Relaxed structures from a DFT study of interstitial H in amorphous Ga2O3

They can include metastable forms and reference structures, such as a clean host or a free molecule. Learned potentials proposed many of the starting structures, and made any amorphous part.

A periodic cell (Ga72HO108, charge -1), relaxed in r2SCAN:
181
Lattice="12.9476 0 0 0 12.9476 0 0 0 12.9476" pbc="T T T"
Ga 2.117 1.085 0.042
O 0.224 8.592 0.047
O 12.14 6.013 0.26
O 2.635 7.046 0.304
Ga 2.094 8.794 0.323
O 10.462 0.41 0.374
O 5.961 11.572 0.386
Ga 9.142 4.827 0.468
Ga 6.429 5.925 0.531
O 4.253 9.604 0.505
Ga 12.299 10.21 0.466
O 0.383 0.892 0.74
Ga 6.999 2.538 0.928
O 0.161 3.621 0.946
Ga 6.226 9.684 0.862
O 8.179 9.652 0.985
O 10.366 3.595 1.062
O 3.73 3.879 1.07
O 7.43 4.438 1.088
Ga 3.326 11.111 1.145
O 5.563 1.41 1.437
Ga 3.594 5.73 1.43
O 9.425 6.395 1.421
Ga 10.031 1.835 1.458
O 6.754 7.463 1.523
Ga 11.221 6.9 1.593
O 10.515 8.633 1.665
O 2.667 1.528 1.782
O 1.979 9.978 1.787
Ga 8.565 8.005 1.909
Ga 5.651 12.591 1.912
O 8.325 1.92 2.239
Ga 4.219 2.542 2.239
O 12.047 10.802 2.215
Ga 0.186 1.948 2.256
Ga 0.414 4.82 2.317
O 2.128 5.535 2.587
O 3.944 12.125 2.574
O 5.051 5.959 2.69
O 5.967 9.691 2.704
O 11.33 1.531 2.765
O 12.248 6.223 2.968
Ga 5.448 7.869 3.028
O 3.587 8.023 3.063
Ga 10.669 9.828 3.096
O 7.017 12.203 3.068
O 5.817 3.281 3.159
O 0.864 0.459 3.354
Ga 2.742 0.501 3.489
O 0.386 3.357 3.511
Ga 0.039 11.784 3.497
Ga 7.772 0.852 3.597
O 8.272 8.496 3.695
Ga 2.429 9.419 3.664
O 9.282 10.91 3.71
Ga 6.201 4.944 3.763
Ga 7.419 10.34 3.767
O 3.779 2.009 3.971
Ga 2.591 6.674 3.952
O 7.841 5.64 4.231
O 1.324 7.981 4.173
O 11.406 8.658 4.273
O 1.435 10.858 4.282
Ga 10.772 1.929 4.465
O 9.352 0.753 4.645
Ga 12.673 7.211 4.58
O 10.713 3.755 4.705
O 11.636 11.949 4.749
H 8.169 3.104 4.781
O 5.826 7.621 4.84
O 6.698 1.373 5.011
Ga 5.261 2.583 4.979
Ga 7.797 7.321 5.118
Ga 8.967 4.365 5.217
Ga 12.819 3.709 5.253
O 3.541 9.797 5.269
Ga 9.786 11.769 5.338
O 2.736 0.084 5.395
O 0.448 5.536 5.383
O 6.588 10.225 5.437
O 5.574 4.463 5.489
O 3.112 5.868 5.458
O 9.588 6.898 5.806
O 12.017 1.582 5.893
Ga 2.401 11.238 5.899
Ga 10.61 8.421 5.954
Ga 5.106 9.006 6.035
O 1.61 3.173 6.092
O 8.134 12.305 6.23
Ga 8.143 1.195 6.297
O 9.926 10.055 6.306
O 12.195 7.579 6.404
Ga 12.222 12.696 6.362
Ga 2.552 1.629 6.459
Ga 4.661 5.717 6.472
O 4.362 2.076 6.592
Ga 1.952 4.943 6.656
O 0.721 11.755 6.87
O 12.108 4.056 6.963
O 8.558 4.716 7.027
O 7.428 7.484 6.968
Ga 6.803 11.304 6.995
O 9.542 2.144 7.068
Ga 12.27 5.924 7.243
O 10.619 12.362 7.205
O 4.651 7.395 7.27
Ga 11.275 2.567 7.509
O 7.131 2.026 7.635
O 3.56 4.745 7.672
Ga 9.083 6.442 7.687
O 5.577 9.907 7.704
O 3.015 11.071 7.724
Ga 5.448 1.448 7.916
O 5.607 12.54 7.921
Ga 9.906 10.846 8.004
O 1.863 1.007 8.138
O 0.985 5.777 8.08
Ga 8.495 3.275 8.242
Ga 7.611 8.865 8.172
O 8.059 10.658 8.334
O 10.858 6.06 8.367
O 9.446 8.315 8.361
Ga 1.669 12.11 8.461
Ga 4.548 11.218 8.759
O 12.13 1.675 8.91
Ga 5.104 7.188 9.035
O 10.196 3.465 9.16
Ga 3.734 3.944 9.285
O 5.518 5.411 9.329
O 4.526 2.236 9.354
O 1.783 3.489 9.47
O 8.657 5.948 9.523
O 6.656 8.063 9.524
O 10.921 10.264 9.454
Ga 0.936 1.856 9.569
O 7.456 3.428 9.833
Ga 0.869 5.08 9.803
O 0.699 11.35 9.811
Ga 10.351 8.525 9.936
Ga 10.489 5.251 10.034
O 3.233 12.374 9.993
Ga 10.678 1.931 10.158
Ga 7.129 5.18 10.192
O 8.941 1.205 10.315
O 4.099 7.739 10.528
O 5.243 10.747 10.479
Ga 4.154 0.9 10.643
O 12.268 4.746 10.69
O 11.468 7.364 10.668
Ga 11.931 11.245 10.685
O 5.998 0.532 10.856
O 11.12 12.889 10.878
Ga 7.244 2.032 11.02
O 3.507 4.658 10.99
O 1.407 6.466 10.95
O 1.013 0.927 11.177
Ga 7.37 7.889 11.186
O 8.967 8.733 11.203
Ga 1.865 11.498 11.309
Ga 4.421 9.366 11.502
Ga 6.408 11.807 11.528
Ga 3.235 6.441 11.558
O 2.517 9.728 11.628
O 11.551 2.378 11.725
O 8.265 11.62 11.706
O 9.983 4.803 11.798
O 7.286 6.163 11.816
Ga 12.808 7.08 11.843
Ga 9.301 0.242 11.888
O 3.449 1.946 11.96
O 6.229 8.968 12.095
O 6.076 3.144 12.168
O 10.887 10.357 12.229
Ga 12.232 0.698 12.255
Ga 4.321 3.608 12.293
O 0.162 11.447 12.267
Ga 9.111 10.109 12.431
O 8.044 1.565 12.645
Ga 11.731 4.079 12.557
O 4.746 5.848 12.845
O 2.817 12.277 12.763

A periodic cell (Ga72HO108, charge -1), relaxed in r2SCAN:
181
Lattice="12.9476 0 0 0 12.9476 0 0 0 12.9476" pbc="T T T"
Ga 2.12 1.095 0.036
O 4.747 5.72 0.005
O 12.196 6.018 0.284
O 2.661 7.059 0.317
Ga 2.048 8.79 0.292
O 10.468 0.465 0.364
Ga 9.393 4.937 0.481
Ga 12.204 10.113 0.464
O 6.061 11.581 0.455
Ga 6.461 5.652 0.558
O 4.259 9.684 0.556
O 0.395 0.877 0.749
O 0.242 3.594 0.944
O 7.752 4.409 0.895
Ga 6.205 9.738 0.903
Ga 6.988 2.619 1.002
O 3.343 3.833 0.984
O 8.203 9.465 1.026
O 10.529 3.615 1.06
Ga 3.236 11.115 1.183
O 5.588 1.334 1.425
O 10.92 8.838 1.443
Ga 10.053 1.891 1.478
Ga 3.51 5.643 1.453
O 9.548 6.543 1.466
Ga 11.354 7.052 1.575
O 6.651 7.141 1.718
O 2.697 1.47 1.779
O 1.89 9.954 1.765
Ga 8.352 7.845 2.013
Ga 5.633 12.573 1.978
Ga 4.23 2.543 2.071
O 5.774 3.734 2.087
Ga 0.195 1.946 2.248
O 12.063 10.97 2.171
O 8.356 1.923 2.263
Ga 0.399 4.835 2.286
O 2.038 5.614 2.615
O 3.931 12.061 2.618
O 6.052 9.588 2.73
O 11.349 1.543 2.783
O 4.645 5.943 3.025
O 12.238 6.212 2.973
O 3.575 8.157 3.03
Ga 10.755 9.895 3.003
Ga 5.378 7.803 3.075
O 6.979 12.188 3.179
O 0.917 0.535 3.408
Ga 2.825 0.529 3.488
O 0.328 3.371 3.507
Ga 0.072 11.865 3.466
Ga 7.843 0.812 3.6
Ga 5.869 4.623 3.749
Ga 2.391 9.434 3.685
O 9.285 10.842 3.67
O 4.054 1.937 3.841
O 8.253 8.388 3.791
Ga 7.424 10.31 3.824
Ga 2.801 6.654 3.945
O 11.37 8.565 4.097
O 7.51 5.508 4.334
O 1.439 7.934 4.295
O 1.442 10.902 4.271
O 10.062 3.652 4.423
Ga 10.731 1.974 4.462
Ga 12.777 7.152 4.53
O 9.419 0.669 4.636
O 11.663 11.901 4.729
O 5.686 7.664 4.935
O 6.945 1.683 4.971
Ga 5.312 2.718 5.045
Ga 7.55 7.249 5.145
Ga 0.168 3.606 5.287
Ga 9.008 4.793 5.261
O 3.523 9.853 5.302
Ga 9.804 11.721 5.3
O 2.801 0.126 5.401
O 0.596 5.489 5.388
O 3.263 5.837 5.505
O 6.586 10.203 5.484
O 9.468 6.682 5.709
Ga 10.488 8.278 5.696
O 12.034 1.607 5.846
Ga 2.411 11.286 5.9
Ga 5.043 9.099 6.111
O 1.739 3.174 6.199
O 9.909 9.919 6.211
O 8.101 12.284 6.155
Ga 8.205 1.159 6.31
O 12.054 7.451 6.25
Ga 12.214 12.696 6.321
Ga 2.639 1.589 6.547
O 4.431 2.1 6.601
O 11.874 4.066 6.608
O 5.903 4.62 6.637
Ga 2.007 5.037 6.693
Ga 4.673 5.907 6.694
H 6.833 4.824 6.86
O 0.742 11.812 6.86
O 7.422 7.444 7.013
Ga 6.816 11.327 7.03
O 9.583 2.127 7.051
O 8.486 4.676 7.076
O 10.613 12.245 7.133
Ga 12.201 5.849 7.153
O 4.572 7.587 7.428
Ga 11.298 2.595 7.498
O 7.222 1.927 7.711
O 3.04 11.091 7.733
Ga 9.029 6.438 7.777
O 5.614 9.963 7.769
O 3.458 4.991 7.867
Ga 9.957 10.684 7.926
O 5.614 12.571 7.941
Ga 5.505 1.485 7.957
O 0.847 5.684 8.061
O 1.924 0.987 8.181
Ga 7.558 8.878 8.199
Ga 8.544 3.203 8.302
O 10.817 5.994 8.307
O 8.113 10.644 8.298
O 9.407 8.294 8.376
Ga 1.677 12.09 8.477
Ga 4.553 11.274 8.824
O 12.189 1.687 8.859
O 10.269 3.446 9.139
Ga 5.072 7.244 9.161
Ga 3.822 4.014 9.335
O 4.56 2.282 9.365
O 10.97 10.19 9.409
O 1.822 3.455 9.479
O 5.486 5.459 9.47
Ga 0.975 1.837 9.603
O 8.664 5.936 9.578
O 6.655 8.082 9.58
O 7.463 3.434 9.848
Ga 0.944 5.051 9.803
O 0.698 11.332 9.813
Ga 10.312 8.513 9.961
O 3.28 12.377 10.006
Ga 10.561 5.313 10.057
Ga 10.734 1.888 10.156
Ga 7.132 5.173 10.258
O 8.962 1.257 10.357
O 5.29 10.763 10.54
Ga 4.167 0.929 10.649
O 11.373 7.253 10.648
O 4.098 7.783 10.639
O 12.349 4.764 10.714
Ga 11.906 11.227 10.669
O 11.125 12.89 10.844
O 6.007 0.559 10.874
O 1.421 6.513 10.884
O 3.437 4.696 11.019
Ga 7.218 2.084 11.087
O 1.054 0.844 11.173
O 8.934 8.727 11.215
Ga 7.337 7.883 11.258
Ga 1.815 11.532 11.343
Ga 3.208 6.46 11.587
Ga 4.417 9.426 11.576
Ga 6.425 11.853 11.585
O 11.679 2.341 11.678
O 2.525 9.774 11.651
O 10.094 4.784 11.777
Ga 12.795 7.019 11.78
O 8.275 11.613 11.775
Ga 9.264 0.276 11.923
O 7.256 6.165 11.855
O 3.445 1.959 11.955
O 10.848 10.371 12.15
O 6.032 3.219 12.169
O 6.204 8.93 12.197
Ga 12.23 0.616 12.28
Ga 4.264 3.666 12.334
O 0.102 11.437 12.28
Ga 11.839 4.017 12.532
Ga 9.101 10.067 12.472
O 7.998 1.567 12.685
O 0.231 8.58 12.828
O 2.802 12.281 12.782

A periodic cell (Ga72HO108, charge -1), relaxed in HSE06:
181
Lattice="12.9476 0 0 0 12.9476 0 0 0 12.9476" pbc="T T T"
Ga 2.119 1.082 0.035
O 4.745 5.708 0.004
O 12.184 6.026 0.27
O 2.678 7.05 0.312
Ga 2.053 8.774 0.299
O 10.466 0.492 0.363
Ga 9.374 4.945 0.479
Ga 6.461 5.684 0.528
Ga 12.206 10.102 0.466
O 6.066 11.583 0.451
O 4.277 9.688 0.55
O 0.391 0.9 0.737
O 7.728 4.426 0.875
Ga 6.219 9.744 0.898
Ga 6.976 2.625 1.004
O 0.215 3.607 0.967
O 3.355 3.825 0.983
O 8.214 9.463 1.018
O 10.503 3.624 1.051
Ga 3.243 11.105 1.176
O 5.594 1.325 1.432
Ga 10.039 1.905 1.48
Ga 3.52 5.631 1.458
O 9.544 6.545 1.469
O 10.931 8.825 1.452
Ga 11.351 7.038 1.575
O 6.649 7.154 1.704
O 2.708 1.459 1.767
O 1.916 9.937 1.77
Ga 8.35 7.849 2.011
Ga 5.639 12.566 1.977
Ga 4.237 2.53 2.071
O 5.774 3.714 2.104
Ga 0.177 1.943 2.25
O 12.071 10.949 2.178
O 8.349 1.924 2.266
Ga 0.415 4.824 2.316
O 2.055 5.604 2.626
O 3.933 12.058 2.604
O 6.069 9.586 2.72
O 11.335 1.566 2.785
O 4.655 5.941 3.025
O 12.254 6.211 2.967
O 3.585 8.15 3.047
Ga 10.761 9.882 3.006
Ga 5.387 7.808 3.074
O 6.989 12.186 3.17
O 0.917 0.516 3.378
Ga 2.821 0.522 3.472
O 0.334 3.355 3.522
Ga 0.075 11.849 3.469
Ga 7.843 0.81 3.6
Ga 2.395 9.42 3.697
O 9.292 10.826 3.681
O 4.045 1.922 3.834
Ga 5.873 4.618 3.757
O 8.254 8.383 3.787
Ga 7.427 10.309 3.826
Ga 2.823 6.643 3.955
O 11.376 8.558 4.103
O 7.514 5.512 4.331
O 1.451 7.916 4.297
O 1.437 10.885 4.276
Ga 10.717 1.973 4.467
O 10.057 3.65 4.456
Ga 12.786 7.149 4.527
O 9.415 0.665 4.635
O 11.665 11.908 4.725
O 5.701 7.688 4.926
O 6.939 1.663 4.972
Ga 5.304 2.694 5.034
Ga 7.549 7.25 5.143
Ga 0.166 3.587 5.299
Ga 8.997 4.8 5.268
O 3.52 9.854 5.306
Ga 9.806 11.718 5.303
O 2.779 0.122 5.39
O 0.592 5.472 5.39
O 3.268 5.845 5.529
O 6.585 10.214 5.479
O 9.474 6.684 5.713
Ga 10.501 8.275 5.7
O 12.023 1.608 5.846
Ga 2.404 11.284 5.9
Ga 5.044 9.102 6.107
O 1.737 3.162 6.203
O 12.063 7.439 6.243
O 9.937 9.917 6.218
O 8.108 12.284 6.163
Ga 8.194 1.156 6.315
Ga 12.213 12.697 6.315
Ga 2.633 1.575 6.543
O 4.426 2.076 6.595
O 11.889 4.055 6.624
O 5.915 4.655 6.58
Ga 2.005 5.028 6.68
Ga 4.658 5.892 6.754
H 6.821 4.845 6.874
O 0.74 11.821 6.862
O 7.445 7.458 7.008
Ga 6.818 11.323 7.026
O 9.566 2.125 7.057
O 8.483 4.682 7.082
Ga 12.207 5.843 7.149
O 10.618 12.244 7.125
O 4.572 7.591 7.433
Ga 11.275 2.598 7.5
O 7.21 1.932 7.71
O 3.038 11.104 7.729
Ga 9.044 6.439 7.771
O 5.604 9.975 7.756
O 3.446 4.934 7.87
Ga 9.97 10.691 7.924
O 5.62 12.567 7.945
Ga 5.498 1.475 7.953
O 0.854 5.681 8.056
O 1.905 0.988 8.183
Ga 7.597 8.878 8.192
Ga 8.528 3.207 8.303
O 10.826 5.988 8.301
O 8.125 10.642 8.279
O 9.432 8.296 8.376
Ga 1.677 12.088 8.481
Ga 4.554 11.272 8.817
O 12.164 1.698 8.863
O 10.251 3.45 9.136
Ga 5.097 7.287 9.163
Ga 3.696 3.925 9.332
O 4.526 2.249 9.353
O 5.53 5.522 9.412
O 10.969 10.21 9.418
O 1.777 3.452 9.512
Ga 0.943 1.82 9.602
O 8.68 5.95 9.572
O 6.669 8.142 9.579
Ga 0.914 5.07 9.799
O 0.699 11.336 9.818
O 7.459 3.446 9.857
Ga 10.329 8.527 9.961
O 3.275 12.368 10.005
Ga 10.555 5.32 10.055
Ga 10.718 1.907 10.162
Ga 7.132 5.199 10.222
O 8.961 1.264 10.369
O 5.282 10.772 10.543
O 11.403 7.275 10.629
O 4.111 7.787 10.648
Ga 4.166 0.907 10.655
O 12.332 4.776 10.709
Ga 11.909 11.241 10.685
O 6.006 0.559 10.881
O 1.429 6.494 10.897
O 11.13 12.902 10.86
O 3.486 4.69 10.997
Ga 7.213 2.093 11.096
O 1.031 0.854 11.174
Ga 7.351 7.904 11.247
O 8.952 8.733 11.215
Ga 1.811 11.501 11.349
Ga 3.227 6.45 11.582
Ga 4.426 9.427 11.581
Ga 6.427 11.854 11.583
O 11.665 2.371 11.675
O 2.534 9.76 11.666
O 10.093 4.818 11.783
O 7.245 6.186 11.828
Ga 12.799 7.026 11.78
O 8.276 11.623 11.784
Ga 9.259 0.289 11.933
O 3.432 1.95 11.942
O 6.021 3.193 12.183
O 6.221 8.945 12.191
O 10.849 10.378 12.163
Ga 12.224 0.657 12.273
Ga 4.263 3.652 12.332
O 0.11 11.411 12.28
Ga 11.823 4.042 12.543
Ga 9.104 10.075 12.469
O 7.999 1.581 12.689
O 0.239 8.572 12.838
O 2.789 12.269 12.779
